Relaxed structures: Ga3Ta on amorphous SiO2

The learned potential PET-MAD made the oxide and the electrode by melting and quenching. DFT then relaxed the atoms toward forces of 0.1 eV/Å.

A periodic stack of oxide and electrode (Ga49O68Si34Ta16), relaxed in r2SCAN:
167
Lattice="10.5 0 0 0 10.5 0 0 0 25.1372" pbc="T T T"
Si 6.676 10.114 0.01
Si 6.558 4.886 0.337
O 8.951 2.653 0.521
Si 3.815 6.009 0.476
O 2.948 4.674 0.859
O 5.322 5.701 0.927
O 5.357 9.884 0.932
Si 4.002 0.313 0.955
Si 0.313 7.179 0.983
O 9.196 7.352 1.042
O 7.946 10.04 0.996
O 0.592 5.588 1.085
O 0.895 2.908 1.327
O 3.36 7.316 1.281
O 2.727 9.884 1.288
O 7.747 5.051 1.434
Si 1.538 4.394 1.604
Si 9.904 2.41 1.808
O 4.078 1.465 2.109
Si 8.361 6.404 2.058
Si 2.635 8.495 2.093
O 1.072 8.031 2.159
O 9.755 0.852 2.34
Si 8.261 0.15 2.457
O 7.304 1.428 2.688
O 7.159 7.239 2.74
O 9.432 3.401 2.995
O 1.641 4.437 3.224
O 9.492 6.113 3.167
O 5.598 3.293 3.414
O 3.41 8.821 3.501
Si 4.407 2.125 3.566
O 7.909 9.571 3.642
Si 6.715 2.196 3.979
O 3.407 6.327 3.95
Si 7.265 8.119 4.094
O 3.047 2.532 4.344
O 5.458 1.229 4.516
Si 4.091 7.741 4.52
Si 9.404 3.42 4.615
Si 1.834 3.587 4.595
Si 9.619 6.357 4.75
O 5.701 8.053 4.67
O 7.975 2.636 4.925
O 0.414 2.863 5.011
O 0.679 6.768 5.071
O 8.409 7.434 5.082
Si 2.262 6.303 5.187
O 9.285 4.872 5.34
O 2.218 4.746 5.691
O 3.15 7.537 5.909
Ga 6.146 0.529 7.477
Ga 7.438 2.663 8.037
Ga 8.169 9.728 8.04
Ga 3.838 10.431 8.021
Ga 1.29 0.547 8.293
Ga 6.299 7.245 8.252
Ga 9.484 1.56 8.682
Ga 9.21 7.106 8.674
Ga 3.849 7.718 8.748
Ga 3.158 2.362 8.952
Ga 7.303 5.04 9.126
Ga 2.028 4.715 9.414
Ga 9.85 4.517 9.473
Ga 4.548 5.14 9.482
Ga 5.59 2.275 9.79
Ga 1.155 7.086 9.878
Ta 10.151 9.416 9.902
Ta 2.354 9.559 10.209
Ga 7.4 8.446 10.281
Ga 5.18 10.181 10.37
Ta 0.856 2.324 10.482
Ta 7.891 0.593 10.778
Ga 3.301 1.296 11.477
Ta 5.879 6.475 11.458
Ga 8.858 3.112 11.554
Ta 8.739 6.404 11.64
Ga 4.038 8.246 11.661
Ga 6.437 3.999 11.872
Ta 0.53 5.05 11.918
Ga 3.217 5.845 11.983
Ga 0.887 0.148 12.143
Ga 2.523 3.483 12.429
Ga 9.289 9.027 12.425
Ta 5.948 1.441 12.464
Ta 1.425 8.004 12.486
Ta 6.379 9.006 12.748
Ga 0.19 2.312 13.218
Ga 8.337 0.82 13.51
Ta 3.363 9.914 13.61
Ga 9.245 4.398 13.947
Ga 7.043 6.302 13.874
Ga 3.859 2.002 13.997
Ta 4.642 4.539 13.964
Ta 4.235 7.292 14.107
Ta 9.879 6.997 14.279
Ga 7.048 3.1 14.44
Ta 1.798 5.505 14.366
Ta 0.063 10.315 14.734
Ga 5.843 0.032 14.95
Ga 8.16 9.075 14.96
Ga 1.766 8.128 15.159
Ga 2.333 0.764 15.859
Ga 0.23 2.393 15.874
Ga 2.968 3.313 16.093
Ga 6.239 7.801 16.136
Ga 10.329 4.787 16.434
Ga 8.791 0.721 16.526
Ga 6.105 4.484 16.481
Ga 3.768 5.713 16.485
Ga 8.213 6.188 16.494
Ga 3.873 8.929 16.49
Ga 10.223 8.387 16.791
Ga 6.7 1.984 16.859
Ga 4.525 0.78 17.13
Ga 1.444 6.459 17.38
O 7.518 9.891 19.389
O 9.382 1.284 19.661
O 1.756 1.595 19.832
O 6.657 7.063 19.834
O 6.921 2.06 20.115
O 4.365 2.332 20.088
Si 7.922 0.785 20.229
Si 7.044 8.578 20.282
O 1.364 5.458 20.381
Si 0.238 1.657 20.472
O 5.833 4.531 20.522
Si 5.716 2.922 20.787
Si 3.02 1.887 20.861
O 0.059 3.175 21.084
Si 6.466 5.935 21.061
O 5.99 9.292 21.354
Si 1.284 4.183 21.459
O 8.186 8.398 21.475
O 0.321 0.501 21.578
O 3.09 7.076 21.602
O 2.554 3.208 21.693
O 7.902 5.497 21.705
Si 1.597 6.503 21.651
O 7.93 0.422 21.844
O 3.373 0.664 21.87
O 0.639 7.754 22
O 5.55 6.721 22.162
O 5.558 2.662 22.403
Si 7.316 9.486 22.361
O 1.324 5.252 22.713
Si 4.168 7.331 22.78
Si 0.269 0.3 23.157
O 7.937 2.686 23.228
Si 8.463 5.575 23.231
O 3.999 8.909 23.243
Si 3.263 10.374 23.287
Si 10.342 8.012 23.395
O 9.137 6.987 23.484
O 9.78 9.549 23.49
O 1.693 10.236 23.631
Si 6.435 2.457 23.749
O 9.549 4.439 23.718
O 10.396 1.752 23.77
O 6.979 9.119 23.891
O 3.801 6.38 24.041
Si 9.276 2.881 24.087
O 7.132 5.551 24.133
O 6.442 0.993 24.376
O 3.81 0.787 24.539
O 0.804 7.733 24.678
O 6.062 3.415 25.009

A periodic stack of oxide and electrode (Ga49O68Si34Ta16), relaxed in r2SCAN:
167
Lattice="10.5 0 0 0 10.5 0 0 0 27.1303" pbc="T T T"
O 6.327 7.837 0.063
O 4.736 5.697 0.315
Si 3.01 8.844 0.459
Si 4.623 4.142 0.747
O 8.812 4.343 0.821
O 6.148 3.611 0.857
Si 10.228 5.151 0.948
Si 5.333 7.021 1.034
O 1.035 4.221 1.19
O 4.088 8.008 1.33
O 6.812 10.192 1.252
O 2.369 9.954 1.423
Si 7.595 3.582 1.599
O 8.018 2.037 1.727
O 1.912 1.962 2.044
O 3.652 4.029 2.048
Si 2.094 3.552 2.217
O 10.072 6.136 2.218
Si 7.631 0.589 2.319
O 6.197 6.569 2.329
Si 2.169 0.484 2.636
O 8.99 10.305 2.657
O 7.324 4.27 3.049
O 0.95 10.456 3.534
O 3.439 0.599 3.637
O 6.736 0.804 3.639
Si 6.861 5.74 3.559
O 1.742 4.016 3.718
Si 9.792 6.662 3.717
O 10.119 8.221 3.756
Si 10.011 9.805 3.794
O 8.223 6.443 4.106
O 4.428 7.965 4.29
O 5.695 5.624 4.697
O 0.346 5.984 4.749
O 10.145 2.28 4.797
Si 1.611 5.007 4.979
Si 6.41 0.764 5.218
Si 3.532 0.853 5.24
O 3.031 5.772 5.218
Si 4.448 6.557 5.165
O 9.479 10.251 5.262
O 5 1.544 5.479
O 6.153 9.698 5.641
Si 4.768 8.84 5.664
Si 9.29 1.264 5.81
O 2.252 1.689 5.751
O 7.684 1.447 6.001
Si 0.841 2.461 5.959
O 3.576 9.895 5.974
O 1.225 4.014 6.219
O 4.79 7.437 6.548
O 10.341 1.665 7.039
Ga 1.867 8.149 8.615
Ga 4.589 1.688 8.902
Ga 3.151 6.011 8.87
Ga 10.376 9.655 9.134
Ga 7.301 1.553 9.705
Ga 2.839 3.52 9.652
Ga 3.25 10.112 9.699
Ga 0.628 4.901 9.941
Ga 8.02 9.465 10.056
Ga 0.706 1.484 10.172
Ga 9.287 3.112 10.357
Ga 0.169 7.382 10.542
Ga 7.077 4.362 10.62
Ga 5.6 8.924 10.722
Ga 7.55 6.941 10.838
Ga 4.889 5.911 10.859
Ga 3.14 7.808 11.052
Ga 5.444 1.153 11.413
Ta 2.902 1.724 11.678
Ga 9.201 0.574 11.839
Ta 1.142 9.856 11.933
Ga 2.151 4.638 12.136
Ga 4.95 3.687 12.37
Ta 9.758 5.308 12.396
Ta 9.306 8.42 12.714
Ta 7.533 2.552 12.776
Ta 0.335 2.682 12.808
Ga 1.444 7.241 13.01
Ta 6.964 10.17 13.081
Ga 6.072 7.711 13.157
Ga 7.093 5.327 13.446
Ta 3.621 9.236 13.401
Ta 4.114 5.938 13.703
Ga 1.923 0.84 14.037
Ta 4.718 1.279 14
Ga 2.877 3.265 14.126
Ta 9.618 0.81 14.447
Ta 0.969 5.122 14.638
Ga 0.801 9.17 14.691
Ta 8.879 3.679 14.798
Ga 9.102 6.55 14.752
Ta 5.67 3.745 15.02
Ga 7.142 1.461 15.228
Ga 8.189 8.954 15.172
Ga 5.582 9.507 15.346
Ga 2.695 7.455 15.47
Ta 0.827 2.457 15.959
Ga 3.258 4.829 16.166
Ga 5.342 6.441 16.209
Ta 3.008 10.148 16.213
Ga 4.165 2.03 16.546
Ga 0.493 6.888 16.807
Ga 7.469 4.96 16.858
Ga 0.276 10.453 17.113
Ga 9 1.805 17.18
Ga 9.976 4.514 17.193
Ga 6.922 8.097 17.477
Ga 9.398 8.516 17.779
Ga 5.248 10.005 17.878
Ga 6.663 1.667 17.96
Ga 3.479 7.975 17.953
Ga 5.385 3.969 18.052
Ga 2.343 1.323 18.222
Ga 1.792 3.927 18.188
Ga 3.605 5.617 18.696
O 9.995 8.121 20.012
O 0.327 2.691 20.622
O 10.367 5.451 20.786
O 1.112 10.449 20.948
Si 9.881 6.929 21.208
Si 0.072 9.195 21.174
Si 1.029 1.509 21.539
Si 10.251 3.974 21.475
O 8.707 3.671 21.75
O 9.217 9.842 21.776
O 8.407 6.815 21.874
O 2.364 2.265 22.122
O 0.399 7.872 22.135
O 6.173 3.512 22.4
O 3.224 7.598 22.513
O 6.03 7.908 22.523
O 7.839 1.298 22.628
Si 7.662 2.883 22.679
O 0.018 1.333 22.817
Si 9.168 0.447 22.949
O 0.607 4.054 22.86
O 3.021 4.953 22.866
Si 2.147 3.588 23.094
Si 7.347 7.12 23.068
Si 4.608 8.068 23.29
Si 2.988 6.389 23.642
O 6.769 5.786 23.752
Si 6.31 4.266 23.877
O 4.516 9.567 23.863
O 7.671 3.405 24.248
O 8.067 7.961 24.234
O 4.363 6.881 24.432
O 9.175 10.312 24.413
O 2.512 3.106 24.589
O 1.773 6.393 24.711
O 5.029 3.972 24.775
O 4.422 1.365 25.053
Si 9.065 8.867 25.118
O 0.005 8.185 25.247
Si 3.949 2.875 25.292
Si 4.689 10.3 25.291
O 6.196 10.104 25.831
Si 0.946 7.078 25.938
O 3.672 9.641 26.35
O 8.487 9.117 26.604
O 0.03 5.989 26.72
O 3.808 3.2 26.851
O 1.912 7.811 27.007
Si 6.946 9.319 27.031

A periodic stack of oxide and electrode (Ga49O68Si34Ta16), relaxed in r2SCAN:
167
Lattice="10.5 0 0 0 10.5 0 0 0 28.0798" pbc="T T T"
O 4.937 2.382 0.143
O 8.024 9.373 0.668
Si 9.419 8.553 0.885
Si 6.533 9.808 1.098
O 2.849 1.22 1.152
Si 5.531 2.233 1.636
O 10.337 9.646 1.597
O 6.338 0.831 1.738
O 9.617 7.202 1.807
O 6.215 8.627 2.132
O 6.157 3.663 2.195
O 0.733 1.347 2.404
O 1.747 6.982 2.433
O 3.894 5.293 2.516
Si 2.338 1.657 2.661
O 4.23 2.517 2.715
Si 10.286 0.155 2.828
Si 0.2 6.618 2.889
Si 4.797 4.069 3.074
O 0.139 5.003 3.065
Si 3.121 6.575 3.208
O 8.822 0.735 3.309
O 1.944 3.108 3.381
O 4.199 7.761 3.39
Si 5.727 8.252 3.591
O 2.878 0.514 3.72
Si 0.588 3.766 4.028
O 0.37 9.881 4.121
O 9.717 2.946 4.343
O 6.653 7.15 4.373
O 10.342 7.214 4.354
O 5.905 9.608 4.469
O 5.034 4.344 4.629
Si 8.758 1.67 4.66
O 2.649 6.237 4.7
O 7.209 2.072 5.05
Si 3.19 0.472 5.309
O 4.327 1.66 5.462
O 1.157 4.214 5.494
Si 0.281 10.288 5.68
O 9.517 0.819 5.852
Si 5.865 1.895 6.018
Si 2.056 5.465 5.974
Si 6.994 7.027 5.98
Si 10.199 7.348 5.956
O 3.936 9.682 6.018
O 1.718 0.499 6.059
Si 5.576 9.627 6.065
Si 5.014 4.627 6.238
O 8.609 6.948 6.273
O 10.468 8.886 6.449
O 6.134 5.766 6.538
O 3.47 4.989 6.721
O 0.913 6.455 6.658
O 6.309 8.335 6.706
O 6.172 0.47 6.757
O 5.647 3.259 6.882
Ga 3.671 0.559 9.083
Ga 3.262 8.61 9.408
Ga 8.171 9.385 9.497
Ga 8.547 1.372 9.944
Ga 9.107 3.826 9.906
Ga 5.974 1.127 9.96
Ga 8.849 6.98 9.957
Ga 4.971 6.905 10.138
Ga 6.803 5.163 10.215
Ga 0.583 5.365 10.167
Ga 2.639 2.511 10.251
Ga 3.065 5.185 10.565
Ga 0.924 7.871 10.855
Ga 5.768 9.187 11.056
Ga 5.125 3.252 11.166
Ga 2.128 10.365 11.233
Ga 9.993 0.04 11.667
Ga 0.75 2.912 11.983
Ga 7.89 3.218 12.221
Ga 8.519 8.355 12.235
Ta 3.412 8.092 12.267
Ta 7.295 0.57 12.538
Ta 4.5 0.812 12.492
Ga 9.791 5.106 12.614
Ga 7.289 6.066 12.738
Ta 4.636 5.677 12.835
Ta 1.851 5.791 13.149
Ga 3.08 3.178 13.204
Ga 0.859 8.279 13.71
Ta 6.139 8.566 13.727
Ta 1.401 0.568 13.788
Ta 5.737 3.046 13.91
Ga 9.248 1.839 14.161
Ta 9.126 9.745 14.402
Ga 3.813 9.781 14.37
Ta 0.802 3.546 14.664
Ta 9.063 6.878 14.674
Ga 8.22 4.213 14.756
Ta 3.479 7.225 14.973
Ta 6.311 0.543 15.057
Ga 6.088 6.066 15.149
Ta 3.48 1.763 15.517
Ta 3.539 4.554 15.484
Ga 1.05 6.205 15.672
Ga 1.904 9.347 16.041
Ga 7.446 8.509 16.169
Ta 0.583 1.213 16.269
Ga 5.001 8.955 16.437
Ga 5.813 3.095 16.579
Ga 9.996 8.28 16.84
Ga 8.625 0.433 17.071
Ga 9.55 3.242 17.108
Ga 1.87 3.346 17.321
Ga 7.662 4.945 17.446
Ga 5.121 5.724 17.697
Ga 5.06 0.791 17.822
Ga 2.517 5.986 17.92
Ga 2.576 0.696 18.121
Ga 10.308 5.816 18.168
Ga 3.16 8.501 18.429
Ga 8.151 7.296 18.473
Ga 0.211 10.046 18.525
Ga 4.1 3.4 18.772
Ga 5.702 8.014 18.821
Ga 7.09 10.469 19.03
O 7.605 0.276 20.764
Si 0.291 9.86 20.906
O 0.28 0.95 21.318
O 1.704 9.273 21.487
O 6.987 8.339 21.56
O 9.521 9.17 21.688
Si 7.957 9.648 21.833
O 2.717 6.908 21.993
O 5.273 6.362 22.137
O 4.371 8.868 22.111
Si 5.688 7.92 22.416
Si 2.785 8.492 22.367
O 1.015 3.141 22.474
Si 0.5 1.634 22.745
O 3.301 4.469 22.668
Si 3.818 5.988 22.767
Si 1.914 4.083 23.424
O 7.649 10.088 23.379
O 1.478 0.777 23.782
O 9.742 1.505 23.819
O 1.084 5.416 23.868
O 6.099 8.087 23.977
O 2.491 8.615 23.968
O 3.9 6.456 24.334
Si 6.936 9.319 24.614
O 2.281 3.304 24.789
Si 0.262 0.763 24.91
Si 3.113 7.647 25.125
O 10.006 7.011 25.237
Si 0.748 5.967 25.369
O 10.404 9.782 25.43
O 5.881 10.252 25.427
O 8.039 8.73 25.638
Si 9.601 8.442 25.917
O 1.959 6.879 25.964
O 0.523 1.828 26.12
O 3.989 8.533 26.147
Si 1.428 3.193 26.162
O 0.59 4.605 26.29
Si 4.751 9.906 26.543
O 3.675 0.617 26.742
O 2.506 2.987 27.342
O 9.909 8.205 27.481
Si 3.457 1.785 27.852
O 5.51 9.696 27.951
